Relaxed surfaces of CaNi4As3 (Pnma)

Miller indices refer to the conventional cell with roughly a = 11.6 Å, b = 3.8 Å, c = 11.2 Å. A slab's termination, or an adsorbate's site, needn't be the most stable one. Unless it was free, the lattice is the bulk crystal's, which may come from another functional.

A (100) slab (12 As, 4 Ca and 16 Ni atoms), relaxed in r2SCAN:
32
Lattice="3.7453 0 0 0 11.246 0 0 0 26.5055" pbc="T T F"
Ni 0.936 2.031 8.373
Ni 0.936 10.833 8.414
As 2.809 0.803 8.549
As 0.936 4.264 8.609
As 0.936 8.631 8.768
Ca 2.809 6.451 9.411
Ni 2.809 3.157 9.499
Ni 2.809 9.758 9.626
Ni 0.936 4.295 10.936
Ni 0.936 8.735 11.099
Ca 0.936 0.786 11.198
As 2.809 3.059 11.825
As 0.936 6.549 11.794
As 2.809 9.803 12.016
Ni 2.809 5.287 12.428
Ni 2.809 7.781 13.132
Ni 0.936 3.465 13.374
Ni 0.936 5.959 14.077
As 0.936 1.443 14.49
As 2.809 4.697 14.712
As 0.936 8.187 14.681
Ca 2.809 10.46 15.307
Ni 2.809 2.511 15.406
Ni 2.809 6.951 15.57
Ni 0.936 1.488 16.88
Ni 0.936 8.089 17.006
Ca 0.936 4.795 17.094
As 2.809 2.615 17.737
As 2.809 6.982 17.896
As 0.936 10.443 17.957
Ni 2.809 0.413 18.092
Ni 2.809 9.215 18.132

A (101) slab (24 As, 8 Ca and 32 Ni atoms), relaxed in r2SCAN:
64
Lattice="3.7453 0 0 0 16.269 0 0 0 31.9967" pbc="T T F"
As 0.936 14.05 7.694
Ni 2.809 12.851 7.808
Ca 2.809 5.802 8.992
As 2.809 10.882 9.004
Ni 0.936 12.373 9.355
As 0.936 7.89 9.781
Ca 2.809 15.059 9.798
As 0.936 3.878 10.107
Ni 2.809 2.295 10.491
Ni 0.936 10.088 10.514
As 0.936 0.815 10.914
Ni 2.809 11.974 11.058
Ni 2.809 7.976 11.19
Ni 0.936 6.113 11.373
Ni 2.809 4.399 11.639
As 0.936 13.338 11.552
Ni 0.936 2.721 12.264
As 2.809 9.977 12.313
Ni 2.809 0.92 12.54
Ni 0.936 15.392 12.589
Ni 0.936 11.328 12.757
As 2.809 6.332 12.852
Ni 2.809 13.224 13.294
As 2.809 3.055 13.619
Ni 0.936 4.885 13.604
As 2.809 15.416 14.047
Ca 0.936 8.258 14.089
Ni 2.809 10.958 14.51
As 0.936 12.444 14.773
Ca 0.936 1.164 15.244
Ni 2.809 4.116 15.658
As 0.936 5.511 15.821
As 2.809 9.316 16.175
Ni 0.936 10.711 16.339
Ca 2.809 13.663 16.752
As 2.809 2.383 17.223
Ni 0.936 3.869 17.487
Ca 2.809 6.568 17.908
As 0.936 15.679 17.949
Ni 2.809 9.942 18.393
As 0.936 11.771 18.377
Ni 0.936 1.603 18.703
As 0.936 8.494 19.145
Ni 2.809 3.499 19.239
Ni 2.809 15.703 19.407
Ni 0.936 13.906 19.456
As 0.936 4.849 19.684
Ni 2.809 12.105 19.732
As 2.809 1.488 20.445
Ni 0.936 10.427 20.358
Ni 2.809 8.714 20.624
Ni 0.936 6.85 20.807
Ni 0.936 2.852 20.939
As 2.809 14.012 21.083
Ni 2.809 4.738 21.482
Ni 0.936 12.531 21.506
As 2.809 10.949 21.889
As 2.809 6.936 22.215
Ca 0.936 16.036 22.199
Ni 2.809 2.454 22.642
As 0.936 3.944 22.992
Ca 0.936 9.024 23.005
Ni 0.936 1.975 24.188
As 2.809 0.777 24.302

A (201) slab (24 As, 8 Ca and 32 Ni atoms), relaxed in r2SCAN:
64
Lattice="3.7453 0 0 0 25.379 0 0 0 27.9932" pbc="T T F"
Ca 2.809 8.321 7.919
As 0.936 10.549 7.948
Ni 0.936 12.656 8.745
As 0.936 0.471 9.247
Ni 2.809 11.131 9.255
As 2.809 13.689 9.427
As 0.936 6.914 9.577
Ni 2.809 24.751 9.727
Ni 0.936 14.827 9.883
Ni 0.936 9.461 10.027
Ni 2.809 5.618 10.463
Ca 2.809 2.089 10.924
Ni 2.809 7.983 10.876
As 0.936 16.655 11.183
Ni 0.936 24.76 11.345
As 0.936 4.355 11.358
As 2.809 10.197 11.397
Ni 2.809 15.262 11.433
As 2.809 23.24 11.466
Ca 0.936 12.482 11.804
Ni 0.936 6.604 12.005
Ni 0.936 9.117 12.558
Ni 2.809 4.956 12.843
Ca 2.809 18.363 12.779
As 0.936 1.007 13.123
As 0.936 20.682 13.135
Ni 2.809 24.934 13.069
As 2.809 7.343 13.167
Ni 0.936 15.484 13.201
Ni 0.936 22.99 13.2
Ni 0.936 3.274 13.486
As 2.809 14.105 13.507
As 0.936 10.35 14.487
Ni 2.809 21.18 14.507
Ni 2.809 1.464 14.793
Ni 2.809 8.97 14.793
As 0.936 17.111 14.826
As 2.809 3.772 14.858
As 2.809 23.447 14.87
Ni 0.936 24.899 14.924
Ca 0.936 6.092 15.214
Ni 0.936 19.498 15.15
Ni 2.809 15.337 15.435
Ni 2.809 17.85 15.988
Ca 2.809 11.972 16.189
As 0.936 1.214 16.527
Ni 0.936 9.192 16.56
As 0.936 14.257 16.596
As 2.809 20.099 16.636
Ni 2.809 25.073 16.648
As 2.809 7.799 16.81
Ni 0.936 16.471 17.117
Ca 0.936 22.365 17.069
Ni 0.936 18.837 17.531
Ni 2.809 14.994 17.966
Ni 2.809 9.627 18.11
Ni 0.936 25.082 18.266
As 2.809 17.54 18.416
As 0.936 10.766 18.566
Ni 0.936 13.323 18.738
As 2.809 23.983 18.746
Ni 2.809 11.798 19.248
As 2.809 13.905 20.045
Ca 0.936 16.133 20.075
